Relaxed crystal structures

YMg (Pm-3m), relaxed in r2SCAN:
{"group": "Pm-3m", "cell": {"a": 3.815}, "sites": [["Y", "1a", 0, 0, 0], ["Mg", "1b", 0.5, 0.5, 0.5]]}

YMgGa (P-62m), relaxed in r2SCAN:
{"group": "P-62m", "cell": {"a": 7.268, "c": 4.424}, "sites": [["Y", "3f", 0.5741, 0, 0], ["Mg", "3g", 0.2431, 0, 0.5], ["Ga", "2d", "1/3", "2/3", 0.5], ["Ga", "1a", 0, 0, 0]]}

YMgZn (P-62m), relaxed in r2SCAN:
{"group": "P-62m", "cell": {"a": 7.583, "c": 4.09}, "sites": [["Y", "3f", 0.5865, 0, 0], ["Mg", "3g", 0.2458, 0, 0.5], ["Zn", "2d", "1/3", "2/3", 0.5], ["Zn", "1a", 0, 0, 0]]}

YMgSn (I4/mmm), relaxed in r2SCAN:
{"group": "I4/mmm", "cell": {"a": 4.396, "c": 15.89}, "sites": [["Y", "4e", 0, 0, 0.3337], ["Mg", "4c", 0, 0.5, 0], ["Sn", "4e", 0, 0, 0.1357]]}

YMg2 (P63/mmc), relaxed in r2SCAN:
{"group": "P6_3/mmc", "cell": {"a": 6.051, "c": 9.866}, "sites": [["Y", "4f", "1/3", "2/3", 0.0652], ["Mg", "2a", 0, 0, 0], ["Mg", "6h", 0.8291, 0.6582, 0.25]]}

YMgAl (Imma), relaxed in r2SCAN:
{"group": "Imma", "cell": {"a": 5.697, "b": 5.861, "c": 8.156}, "sites": [["Y", "4e", 0, 0.25, 0.6307], ["Al", "4a", 0, 0, 0], ["Mg", "4c", 0.25, 0.25, 0.25]]}

YMgB (P-3m1), relaxed in r2SCAN:
{"group": "P-3m1", "cell": {"a": 3.32, "c": 12.172}, "sites": [["Y", "2c", 0, 0, 0.1535], ["B", "2d", "1/3", "2/3", 0.0008], ["Mg", "2d", "1/3", "2/3", 0.3939]]}

Y4Mg5Al3 (P-6m2), relaxed in r2SCAN:
{"group": "P-6m2", "cell": {"a": 5.863, "c": 9.481}, "sites": [["Y", "2h", "1/3", "2/3", 0.1697], ["Y", "2i", "2/3", "1/3", 0.3004], ["Mg", "2g", 0, 0, 0.2367], ["Al", "3j", 0.8249, 0.1751, 0], ["Mg", "3k", 0.1706, 0.8294, 0.5]]}

YMg3 (Fm-3m), relaxed in r2SCAN:
{"group": "Fm-3m", "cell": {"a": 7.313}, "sites": [["Y", "4a", 0, 0, 0], ["Mg", "4b", 0.5, 0.5, 0.5], ["Mg", "8c", 0.25, 0.25, 0.25]]}

LiYMg2 (Fm-3m), relaxed in r2SCAN:
{"group": "Fm-3m", "cell": {"a": 7.317}, "sites": [["Y", "4a", 0, 0, 0], ["Li", "4b", 0.5, 0.5, 0.5], ["Mg", "8c", 0.25, 0.25, 0.25]]}

YMgSi (P-62m), relaxed in r2SCAN:
{"group": "P-62m", "cell": {"a": 7.31, "c": 4.201}, "sites": [["Y", "3f", 0.5966, 0, 0], ["Mg", "3g", 0.2509, 0, 0.5], ["Si", "2d", "1/3", "2/3", 0.5], ["Si", "1a", 0, 0, 0]]}

Y3Mg3AlSi2 (P-62m), relaxed in r2SCAN:
{"group": "P-62m", "cell": {"a": 7.248, "c": 4.365}, "sites": [["Y", "3f", 0.5774, 0, 0], ["Mg", "3g", 0.2472, 0, 0.5], ["Si", "2d", "1/3", "2/3", 0.5], ["Al", "1a", 0, 0, 0]]}

Y3Mg3Al2Si (P-62m), relaxed in r2SCAN:
{"group": "P-62m", "cell": {"a": 7.452, "c": 4.325}, "sites": [["Y", "3f", 0.5928, 0, 0], ["Mg", "3g", 0.2408, 0, 0.5], ["Al", "2d", "1/3", "2/3", 0.5], ["Si", "1a", 0, 0, 0]]}

Y3Mg3Al2Si (P-6), relaxed in r2SCAN:
{"group": "P-6", "cell": {"a": 7.31, "c": 4.447}, "sites": [["Y", "3j", 0.5713, 0.9967, 0], ["Mg", "3k", 0.2419, 0.9953, 0.5], ["Si", "1d", "1/3", "2/3", 0.5], ["Al", "1f", "2/3", "1/3", 0.5], ["Al", "1a", 0, 0, 0]]}
